Relaxed structures from a DFT study of these cases:
- a regular Si-Si bond with added H near the interface of SiO2 on Si(001) (model 2)
- a regular Si-Si bond near the interface of SiO2 on Si(001) (model 2)

They can include metastable forms and reference structures, such as a clean host or a free molecule. Learned potentials proposed many of the starting structures, and made any amorphous part.

A periodic cell (H7O84Si167, net moment 1 μB), relaxed in r2SCAN:
258
Lattice="12.1738 0 0 0 12.1738 0 0.0833 -0.0539 29.9199" pbc="T T T"
H 12.117 8.177 0.053
Si 9.063 6.949 0.205
Si 7.023 10.746 0.535
Si 4.101 5.244 0.663
O 7.845 7.932 0.657
Si 0.93 0.407 0.814
O 8.598 5.574 0.925
H 3.523 1.229 1.111
Si 10.056 3.008 1.089
O 3.851 6.794 1.053
Si 11.157 7.753 1.088
O 2.04 11.421 1.136
Si 4.907 1.76 1.214
Si 0.019 4.097 1.217
Si 10.905 11.642 1.253
Si 7.307 8.839 1.935
O 2.978 9.096 1.879
Si 6.143 0.053 2.206
Si 8.726 4.589 2.229
Si 1.127 2.333 2.296
Si 4.73 3.756 2.367
Si 3.531 7.646 2.41
Si 2.507 10.561 2.448
Si 9.917 1.147 2.477
Si 12.046 6.066 2.462
Si 10.984 9.653 2.459
Si 6.731 4.271 3.533
Si 5.579 7.994 3.503
Si 7.926 0.657 3.629
Si 9.022 9.185 3.615
Si 4.348 11.495 3.605
Si 2.95 3.002 3.677
Si 1.788 6.673 3.702
Si 10.265 5.455 3.819
Si 0.628 10.218 3.82
Si 11.64 1.81 3.873
Si 6.114 6.12 4.901
Si 3.674 1.159 4.969
Si 7.306 2.472 4.982
Si 2.384 4.835 5.048
Si 9.625 7.347 5.039
Si 4.934 9.715 5.006
Si 8.484 10.988 5.015
Si 0.041 12.1 5.122
Si 10.964 3.653 5.159
Si 1.215 8.429 5.164
Si 5.489 1.82 6.339
Si 4.274 5.471 6.319
Si 1.889 0.555 6.408
Si 9.102 3.031 6.426
Si 7.845 6.698 6.404
Si 11.488 7.89 6.423
Si 3.101 9.096 6.392
Si 6.698 10.351 6.404
Si 10.328 11.536 6.399
Si 0.611 4.269 6.485
Si 6.091 0.005 7.734
Si 4.869 3.634 7.715
Si 3.657 7.277 7.746
Si 9.727 1.188 7.76
Si 1.23 2.382 7.762
Si 8.48 4.866 7.768
Si 12.112 6.088 7.808
Si 7.265 8.521 7.773
Si 10.927 9.726 7.779
Si 2.478 10.916 7.77
Si 7.914 0.577 9.111
Si 11.571 1.774 9.116
Si 3.061 2.967 9.099
Si 6.668 4.241 9.133
Si 1.784 6.76 9.104
Si 5.45 7.901 9.14
Si 9.099 9.115 9.125
Si 0.612 10.339 9.109
Si 4.293 11.554 9.118
Si 10.301 5.458 9.154
H 3.788 5.324 9.372
Si 2.559 4.908 10.376
Si 3.67 1.171 10.504
Si 7.292 2.385 10.467
Si 10.95 3.602 10.459
Si 6.103 6.094 10.497
Si 9.729 7.318 10.493
Si 1.211 8.556 10.518
Si 4.874 9.747 10.494
Si 8.524 10.941 10.492
Si 12.191 12.135 10.511
Si 9.122 2.96 11.816
Si 0.619 4.254 11.768
Si 6.697 10.363 11.848
Si 1.857 0.553 11.882
Si 5.489 1.786 11.871
Si 4.303 5.487 11.873
Si 7.921 6.732 11.857
Si 11.541 7.943 11.86
Si 3.046 9.184 11.87
Si 10.362 11.499 11.872
Si 1.263 2.446 13.128
Si 8.509 4.824 13.095
Si 12.139 6.069 13.119
Si 9.716 1.135 13.211
Si 4.914 3.643 13.198
Si 3.689 7.345 13.165
Si 7.358 8.598 13.227
Si 10.979 9.721 13.331
Si 6.039 12.123 13.27
Si 2.432 10.937 13.359
Si 11.607 1.798 14.443
Si 1.801 6.737 14.389
Si 3.085 3.031 14.509
Si 6.754 4.261 14.538
Si 10.285 5.423 14.461
Si 5.526 7.963 14.524
Si 7.876 0.515 14.604
Si 9.139 9.164 14.715
Si 0.6 10.341 14.774
Si 4.271 11.497 14.757
Si 2.546 4.977 15.695
Si 10.979 3.598 15.777
Si 6.359 6.198 15.821
Si 7.408 2.439 15.861
Si 9.411 7.107 15.875
Si 12.156 0.145 16.015
Si 3.67 1.276 15.97
Si 1.157 8.344 15.985
Si 4.865 9.569 16.128
Si 8.494 10.983 16.167
O 7.877 6.645 16.438
Si 0.616 4.474 16.954
Si 4.226 6.027 17.035
Si 11.489 7.277 17.142
Si 5.57 1.984 17.203
Si 9.361 2.603 17.19
Si 10.11 0.276 17.253
Si 1.799 0.898 17.35
Si 3.213 8.219 17.297
O 12.13 5.842 17.608
Si 6.753 9.956 17.554
O 5.316 3.328 18.086
H 2.159 11.936 18.236
O 6.031 0.845 18.26
Si 1.459 2.986 18.514
O 11.334 8.064 18.548
O 9.149 3.378 18.648
Si 4.265 4.394 18.704
O 3.002 8.525 18.902
O 2.889 3.594 19.041
Si 6.025 11.604 19.028
O 9.907 10.159 19.175
O 8.831 7.844 19.442
Si 7.277 8.387 19.361
Si 10.492 11.652 19.41
O 6.252 7.114 19.497
Si 10.241 8.64 19.565
O 4.53 11.371 19.622
O 0.469 2.906 19.795
O 12.062 11.672 19.867
O 4.87 4.929 20.105
Si 8.906 3.211 20.246
O 7.061 11.696 20.277
O 7.893 1.981 20.494
Si 2.941 8.329 20.511
H 7.047 9.198 20.579
O 9.647 0.067 20.664
Si 5.377 6.359 20.657
O 2.329 0.03 20.806
Si 8.119 0.473 21.033
O 10.311 2.883 20.972
O 8.245 4.503 20.973
O 4.072 7.265 21.003
O 1.442 7.913 20.952
O 10.971 8.666 20.997
Si 3.656 11.274 20.975
Si 11.895 2.739 21.209
O 3.247 9.739 21.223
Si 0.754 12.094 21.184
Si 12.197 7.903 21.733
O 0.161 1.296 21.786
O 11.716 6.364 21.801
O 6.313 5.998 21.939
O 4.559 11.731 22.227
O 0.138 3.842 22.295
Si 7.345 4.79 22.305
O 0.664 10.957 22.303
H 7.937 0.367 22.483
O 6.593 3.415 22.748
Si 12.018 5.279 22.947
O 0.117 8.614 23.197
O 8.255 5.226 23.579
Si 12.225 10.194 23.57
O 1.159 5.787 23.713
Si 4.597 0.017 23.77
O 4.962 1.583 23.757
O 10.715 10.742 23.787
O 10.823 5.292 24.018
Si 6.118 2.643 24.095
O 3.139 11.917 24.42
Si 9.43 4.786 24.611
O 5.709 11.403 24.623
O 9.55 3.171 24.721
O 7.334 1.845 24.826
O 8.206 10.643 24.763
O 6.322 8.883 24.948
O 0.964 10.487 24.882
O 3.244 5.211 25.009
O 5.612 6.356 24.955
Si 9.727 11.093 25.021
O 5.505 3.748 25.09
O 9.671 0.535 25.229
Si 1.66 5.4 25.185
Si 6.727 10.395 25.343
Si 8.838 1.912 25.437
Si 4.75 5.099 25.5
Si 2.389 10.977 25.493
O 0.98 3.974 25.6
Si 6.052 7.605 25.88
O 3.319 9.709 25.876
O 9.205 5.454 26.072
O 1.289 6.616 26.195
O 10.304 10.174 26.219
O 2.917 2.456 26.561
O 7.386 7.25 26.719
O 0.455 1.553 26.809
Si 1.379 2.909 26.763
O 4.862 7.911 26.932
O 2.154 11.751 26.889
O 8.771 2.232 27.018
O 6.674 10.54 26.975
O 4.729 5.164 27.117
H 3.627 2.656 27.181
Si 8.28 6.025 27.271
Si 3.734 9 27.282
O 12.02 8.5 27.489
Si 1.095 7.43 27.584
Si 11.127 9.871 27.565
Si 0.901 0.23 27.668
O 7.305 4.816 27.759
O 12.003 11.209 27.845
O 2.427 8.299 27.926
O 5.431 2.92 28.076
O 1.131 3.694 28.139
Si 5.77 4.512 28.152
O 5.506 0.297 28.258
O 4.417 10.059 28.314
Si 5.834 10.87 28.352
O 9.277 0.149 28.489
Si 8.874 1.719 28.531
O 9.155 6.589 28.518
O 0.923 6.28 28.731
O 10.003 9.783 28.756
Si 5.862 1.677 29.037
O 1.266 0.745 29.164
O 7.456 1.824 29.294
Si 1.308 4.786 29.294
O 9.878 2.644 29.397
O 5.49 5.126 29.611
Si 9.389 11.09 29.578
O 2.88 4.712 29.743

A periodic cell (H7O84Si167, net moment 1 μB), relaxed in r2SCAN:
258
Lattice="12.1738 0 0 0 12.1738 0 0.0833 -0.0539 29.9199" pbc="T T T"
H 12.097 8.17 0.042
Si 9.047 6.944 0.2
Si 7.015 10.746 0.528
Si 4.095 5.24 0.659
O 7.828 7.927 0.651
Si 0.919 0.405 0.81
O 8.578 5.566 0.912
O 3.844 6.79 1.049
H 3.513 1.226 1.102
Si 10.047 3.004 1.08
Si 11.141 7.747 1.079
O 2.03 11.419 1.131
Si 4.898 1.753 1.208
Si 0.01 4.093 1.211
Si 10.894 11.638 1.248
Si 7.29 8.84 1.924
O 2.968 9.093 1.87
Si 6.132 0.047 2.204
Si 8.714 4.584 2.217
Si 1.116 2.329 2.291
Si 4.721 3.75 2.361
Si 3.52 7.644 2.404
Si 10.969 9.645 2.449
Si 2.495 10.557 2.442
Si 9.902 1.144 2.469
Si 12.035 6.063 2.454
Si 6.722 4.266 3.525
Si 5.567 7.995 3.495
Si 7.912 0.657 3.628
Si 9.001 9.188 3.599
Si 4.337 11.488 3.604
Si 2.941 2.997 3.671
Si 1.776 6.67 3.695
Si 10.249 5.455 3.806
Si 0.613 10.206 3.807
Si 11.627 1.804 3.864
Si 6.11 6.12 4.885
Si 3.659 1.153 4.965
Si 7.291 2.473 4.984
Si 2.37 4.83 5.038
Si 9.602 7.351 5.016
Si 4.92 9.707 5.008
Si 8.472 10.987 5.009
Si 10.949 3.65 5.142
Si 0.021 12.084 5.101
Si 1.2 8.422 5.16
Si 5.47 1.824 6.343
Si 4.271 5.472 6.295
Si 1.866 0.529 6.382
Si 9.095 3.03 6.42
Si 7.834 6.699 6.395
Si 11.456 7.89 6.397
Si 3.085 9.085 6.398
Si 6.686 10.354 6.399
Si 10.317 11.53 6.394
Si 0.596 4.261 6.47
Si 6.081 0.008 7.734
Si 1.214 2.36 7.725
Si 4.866 3.659 7.707
Si 3.673 7.261 7.738
Si 9.721 1.185 7.753
Si 8.48 4.871 7.758
Si 12.093 6.092 7.773
Si 7.268 8.526 7.764
Si 10.924 9.722 7.773
Si 2.471 10.912 7.769
Si 3.032 2.974 9.049
Si 7.907 0.578 9.108
Si 11.566 1.766 9.11
Si 6.671 4.24 9.124
Si 10.302 5.457 9.149
Si 1.771 6.747 9.051
Si 5.453 7.918 9.133
Si 9.101 9.115 9.124
Si 0.613 10.324 9.111
Si 4.281 11.571 9.12
Si 2.075 4.754 10.181
Si 3.651 1.201 10.498
Si 7.262 2.379 10.464
Si 10.882 3.574 10.456
Si 6.184 6.126 10.467
Si 9.757 7.324 10.49
Si 1.238 8.534 10.51
Si 4.88 9.762 10.492
Si 8.526 10.944 10.49
Si 12.185 12.127 10.505
H 3.334 5.167 11.168
Si 9.077 2.945 11.82
Si 0.507 4.216 11.792
Si 1.848 0.559 11.874
Si 5.473 1.79 11.871
Si 7.96 6.743 11.865
Si 11.566 7.945 11.856
Si 3.062 9.188 11.867
Si 6.704 10.371 11.851
Si 10.362 11.501 11.873
Si 4.605 5.593 12.064
Si 1.258 2.441 13.136
Si 8.511 4.821 13.105
Si 12.135 6.074 13.13
Si 9.715 1.134 13.215
Si 3.728 7.399 13.216
Si 7.368 8.609 13.232
Si 4.971 3.629 13.251
Si 10.992 9.723 13.327
Si 6.043 12.13 13.273
Si 2.441 10.945 13.353
Si 1.818 6.732 14.383
Si 11.609 1.795 14.453
Si 3.089 3.049 14.504
Si 10.287 5.425 14.473
Si 7.883 0.519 14.612
Si 6.791 4.257 14.587
Si 5.555 7.999 14.568
Si 9.153 9.168 14.716
Si 0.613 10.345 14.769
Si 4.277 11.506 14.76
Si 2.559 4.986 15.705
Si 10.99 3.599 15.786
Si 6.374 6.21 15.845
Si 7.438 2.431 15.898
Si 9.42 7.113 15.882
Si 12.169 0.144 16.02
Si 3.681 1.292 15.964
Si 1.175 8.348 15.975
Si 4.884 9.601 16.161
Si 8.508 10.988 16.171
O 7.891 6.659 16.463
Si 0.626 4.485 16.96
Si 4.236 6.041 17.046
Si 11.505 7.29 17.137
Si 5.577 1.989 17.215
Si 9.39 2.597 17.212
Si 10.13 0.271 17.262
Si 1.811 0.912 17.348
Si 3.225 8.233 17.303
O 12.139 5.855 17.612
Si 6.775 9.977 17.575
O 5.318 3.343 18.079
H 2.179 11.953 18.236
O 6.006 0.858 18.292
Si 1.466 2.995 18.519
O 11.349 8.095 18.534
O 9.179 3.382 18.665
Si 4.27 4.404 18.71
O 2.997 8.529 18.908
O 2.894 3.604 19.051
Si 6.034 11.613 19.051
O 9.896 10.161 19.197
O 8.847 7.834 19.428
Si 7.296 8.39 19.366
Si 10.496 11.649 19.419
O 6.261 7.126 19.503
Si 10.25 8.64 19.562
O 4.54 11.344 19.636
O 0.471 2.905 19.797
O 12.067 11.663 19.873
O 4.886 4.933 20.109
Si 8.922 3.219 20.26
O 7.061 11.713 20.306
O 7.904 1.992 20.502
Si 2.94 8.325 20.516
H 7.085 9.197 20.59
O 9.655 0.079 20.669
Si 5.387 6.365 20.66
O 2.335 0.023 20.806
Si 8.13 0.487 21.048
O 10.321 2.889 20.996
O 8.255 4.512 20.98
O 4.077 7.264 21.003
O 1.445 7.897 20.956
O 10.978 8.656 20.994
Si 3.659 11.263 20.984
Si 11.907 2.738 21.216
O 3.239 9.731 21.237
Si 0.761 12.088 21.187
Si 12.199 7.894 21.735
O 0.173 1.292 21.787
O 11.714 6.356 21.802
O 6.321 6.006 21.943
O 4.559 11.723 22.235
O 0.161 3.839 22.301
Si 7.348 4.794 22.309
O 0.67 10.954 22.307
H 7.96 0.388 22.499
O 6.591 3.42 22.746
Si 12.022 5.274 22.949
O 0.117 8.609 23.197
O 8.255 5.226 23.587
Si 12.225 10.188 23.571
O 1.159 5.794 23.715
Si 4.595 0.017 23.775
O 4.96 1.584 23.753
O 10.714 10.737 23.783
O 10.826 5.282 24.017
Si 6.117 2.643 24.09
O 3.137 11.918 24.425
Si 9.433 4.779 24.613
O 5.708 11.408 24.631
O 9.55 3.164 24.718
O 7.332 1.842 24.818
O 8.203 10.638 24.758
O 5.604 6.356 24.949
O 6.315 8.883 24.943
O 0.962 10.483 24.884
O 3.241 5.204 25.004
Si 9.725 11.087 25.016
O 5.504 3.746 25.089
O 9.668 0.529 25.225
Si 1.659 5.399 25.185
Si 6.725 10.393 25.343
Si 8.834 1.906 25.432
Si 4.747 5.097 25.496
Si 2.386 10.974 25.494
O 0.977 3.973 25.596
Si 6.047 7.603 25.874
O 3.317 9.706 25.875
O 9.209 5.446 26.074
O 1.292 6.614 26.196
O 10.301 10.167 26.213
O 2.912 2.452 26.557
O 7.385 7.245 26.706
O 0.451 1.55 26.803
Si 1.375 2.906 26.758
O 4.861 7.908 26.93
O 2.149 11.747 26.892
O 8.763 2.226 27.012
O 6.674 10.535 26.975
O 4.726 5.164 27.113
H 3.622 2.655 27.176
Si 8.277 6.021 27.265
Si 3.732 8.996 27.281
O 12.019 8.498 27.487
Si 1.094 7.428 27.584
Si 11.123 9.867 27.561
Si 0.894 0.227 27.665
O 7.3 4.814 27.754
O 11.995 11.207 27.84
O 2.426 8.297 27.927
O 5.425 2.918 28.073
O 1.128 3.691 28.134
Si 5.766 4.511 28.148
O 5.5 0.296 28.248
O 4.415 10.057 28.311
Si 5.83 10.869 28.348
O 9.269 0.144 28.482
Si 8.867 1.714 28.525
O 9.146 6.59 28.512
O 0.919 6.277 28.73
O 9.996 9.778 28.749
Si 5.856 1.673 29.032
O 1.255 0.745 29.161
O 7.45 1.819 29.29
Si 1.302 4.782 29.291
O 9.872 2.639 29.388
O 5.484 5.124 29.608
Si 9.381 11.085 29.571
O 2.874 4.707 29.74

A periodic cell (H7O84Si167, net moment 1 μB), relaxed in r2SCAN:
258
Lattice="12.1738 0 0 0 12.1738 0 0.0833 -0.0539 29.9199" pbc="T T T"
H 12.134 8.17 0.062
Si 9.082 6.934 0.204
Si 7.028 10.725 0.536
Si 4.117 5.222 0.66
O 7.859 7.903 0.675
Si 0.925 0.373 0.808
O 8.631 5.544 0.9
H 3.536 1.193 1.087
Si 10.101 2.978 1.072
O 3.855 6.768 1.06
Si 11.174 7.738 1.093
O 2.042 11.394 1.14
Si 4.917 1.729 1.206
Si 0.052 4.077 1.216
Si 10.908 11.611 1.256
Si 7.32 8.823 1.94
O 2.985 9.075 1.882
Si 6.151 0.029 2.213
Si 8.769 4.55 2.196
Si 1.135 2.289 2.275
Si 4.742 3.726 2.358
Si 3.54 7.626 2.413
Si 9.932 1.129 2.475
Si 12.062 6.048 2.463
Si 10.995 9.632 2.472
Si 2.513 10.54 2.452
Si 6.777 4.22 3.48
Si 5.586 7.979 3.502
Si 7.94 0.639 3.631
Si 2.955 2.946 3.644
Si 9.032 9.168 3.626
Si 4.354 11.467 3.617
Si 1.8 6.662 3.71
Si 10.275 5.437 3.814
Si 0.64 10.204 3.835
Si 11.654 1.796 3.873
Si 6.193 6.074 4.819
Si 3.682 1.137 4.979
Si 7.318 2.454 4.984
Si 2.364 4.768 4.988
Si 9.634 7.328 5.047
Si 4.942 9.687 5.026
Si 8.496 10.975 5.021
Si 0.05 12.095 5.135
Si 10.98 3.643 5.159
Si 1.218 8.411 5.183
Si 4.41 5.129 6.026
Si 5.506 1.776 6.347
Si 1.884 0.585 6.426
Si 9.116 3.021 6.426
Si 7.848 6.677 6.406
Si 11.488 7.888 6.441
Si 3.072 9.162 6.412
Si 6.71 10.334 6.409
Si 10.334 11.534 6.411
Si 0.621 4.277 6.494
H 3.998 6.375 7.044
Si 4.905 3.585 7.716
Si 6.106 12.151 7.75
Si 9.737 1.188 7.77
Si 1.24 2.412 7.781
Si 8.502 4.859 7.768
Si 12.136 6.098 7.823
Si 7.273 8.511 7.77
Si 10.928 9.729 7.795
Si 2.464 10.961 7.797
Si 3.562 7.59 8.026
Si 7.919 0.583 9.123
Si 11.577 1.784 9.13
Si 3.061 3.051 9.118
Si 6.683 4.255 9.128
Si 9.096 9.118 9.136
Si 0.607 10.342 9.135
Si 4.291 11.583 9.138
Si 10.314 5.463 9.164
Si 1.754 6.748 9.216
Si 5.497 7.982 9.223
Si 3.665 1.22 10.504
Si 7.282 2.395 10.475
Si 10.938 3.604 10.477
Si 2.439 4.882 10.476
Si 6.089 6.099 10.493
Si 9.716 7.32 10.506
Si 8.522 10.95 10.509
Si 12.185 12.145 10.529
Si 1.179 8.57 10.573
Si 4.88 9.807 10.556
Si 9.109 2.97 11.828
Si 0.594 4.257 11.804
Si 4.265 5.493 11.838
Si 1.856 0.576 11.887
Si 5.48 1.806 11.883
Si 7.901 6.736 11.868
Si 11.506 7.96 11.902
Si 3.035 9.202 11.896
Si 6.706 10.405 11.894
Si 10.355 11.513 11.892
Si 8.494 4.833 13.11
Si 12.114 6.079 13.149
Si 9.701 1.147 13.229
Si 1.243 2.449 13.156
Si 4.898 3.669 13.195
Si 3.68 7.347 13.163
Si 7.345 8.61 13.243
Si 6.035 -0.016 13.303
Si 10.956 9.739 13.362
Si 2.424 10.959 13.374
Si 1.794 6.744 14.397
Si 11.592 1.802 14.467
Si 3.075 3.046 14.517
Si 6.735 4.277 14.548
Si 10.264 5.434 14.485
Si 5.511 7.967 14.531
Si 7.868 0.541 14.634
Si 9.12 9.177 14.74
Si 0.59 10.357 14.789
Si 4.262 11.514 14.773
Si 2.535 4.987 15.71
Si 10.965 3.607 15.795
Si 6.345 6.21 15.837
Si 7.396 2.465 15.885
Si 9.395 7.119 15.895
Si 12.14 0.153 16.038
Si 3.66 1.293 15.981
Si 1.152 8.356 15.99
Si 4.854 9.578 16.135
Si 8.475 10.996 16.187
O 7.86 6.658 16.459
Si 0.603 4.489 16.97
Si 4.214 6.035 17.051
Si 11.482 7.294 17.148
Si 5.557 1.996 17.22
Si 9.351 2.615 17.211
Si 10.094 0.283 17.275
Si 3.206 8.228 17.306
Si 1.788 0.916 17.36
O 12.119 5.86 17.622
Si 6.74 9.959 17.566
O 5.295 3.331 18.113
H 2.156 11.958 18.249
O 6.022 0.849 18.266
Si 1.444 2.998 18.527
O 11.334 8.101 18.544
O 9.152 3.39 18.669
Si 4.248 4.405 18.725
O 3.003 8.538 18.912
Si 6.015 11.61 19.036
O 2.867 3.614 19.064
O 9.882 10.166 19.209
O 8.831 7.839 19.433
Si 7.277 8.387 19.366
Si 10.476 11.656 19.43
O 6.25 7.117 19.512
Si 10.234 8.644 19.572
O 4.519 11.377 19.629
O 0.447 2.896 19.803
O 12.049 11.67 19.878
O 4.859 4.939 20.124
Si 8.901 3.219 20.265
O 7.053 11.703 20.283
O 7.883 1.99 20.503
Si 2.938 8.337 20.519
H 7.061 9.199 20.586
O 9.637 0.08 20.686
Si 5.374 6.366 20.673
O 2.32 0.035 20.814
Si 8.106 0.483 21.045
O 10.3 2.889 21.001
O 8.238 4.512 20.987
O 4.071 7.277 21.016
O 1.439 7.912 20.95
O 10.963 8.648 21.004
Si 3.648 11.28 20.983
Si 11.886 2.732 21.223
O 3.237 9.745 21.234
Si 0.745 12.09 21.193
Si 12.195 7.893 21.734
O 0.148 1.288 21.799
O 11.727 6.35 21.801
O 6.308 6.003 21.956
O 4.557 11.736 22.23
O 0.149 3.831 22.305
Si 7.339 4.794 22.32
O 0.663 10.947 22.305
H 7.915 0.378 22.493
O 6.587 3.417 22.76
Si 12.027 5.269 22.952
O 0.118 8.601 23.198
O 8.254 5.222 23.593
Si 12.226 10.18 23.572
O 1.168 5.777 23.72
Si 4.597 0.011 23.776
O 4.964 1.577 23.77
O 10.716 10.727 23.788
O 10.827 5.284 24.017
Si 6.122 2.636 24.104
O 3.139 11.907 24.423
Si 9.437 4.778 24.615
O 5.709 11.392 24.625
O 9.556 3.163 24.725
O 7.341 1.835 24.826
O 8.206 10.634 24.756
O 6.324 8.87 24.941
O 0.967 10.471 24.883
O 3.251 5.195 25.022
O 5.616 6.343 24.96
Si 9.728 11.079 25.021
O 5.512 3.734 25.109
O 9.676 0.521 25.227
Si 1.666 5.385 25.191
Si 6.729 10.382 25.339
Si 8.845 1.899 25.437
Si 4.758 5.088 25.512
Si 2.392 10.96 25.491
O 0.988 3.956 25.6
Si 6.058 7.595 25.879
O 3.325 9.693 25.87
O 9.221 5.448 26.076
O 1.294 6.6 26.2
O 10.298 10.153 26.218
O 2.921 2.43 26.575
O 7.396 7.243 26.715
O 0.46 1.536 26.807
Si 1.385 2.891 26.764
O 4.871 7.902 26.934
O 2.156 11.729 26.89
O 8.779 2.212 27.018
O 6.682 10.518 26.972
O 4.743 5.156 27.129
H 3.632 2.661 27.183
Si 8.294 6.023 27.271
Si 3.74 8.99 27.28
O 12.024 8.483 27.491
Si 1.103 7.417 27.588
Si 11.126 9.852 27.563
Si 0.903 0.209 27.664
O 7.323 4.812 27.762
O 11.999 11.192 27.836
O 2.434 8.29 27.924
O 5.455 2.911 28.083
O 1.134 3.681 28.137
Si 5.791 4.503 28.158
O 5.538 0.286 28.25
O 4.421 10.055 28.308
Si 5.844 10.855 28.348
O 9.28 0.123 28.489
Si 8.893 1.697 28.53
O 9.168 6.596 28.513
O 0.938 6.268 28.737
O 10.006 9.76 28.757
Si 5.888 1.663 29.037
O 1.267 0.716 29.161
O 7.48 1.817 29.303
Si 1.328 4.772 29.291
O 9.918 2.61 29.383
O 5.514 5.117 29.619
Si 9.39 11.066 29.58
O 2.906 4.694 29.722
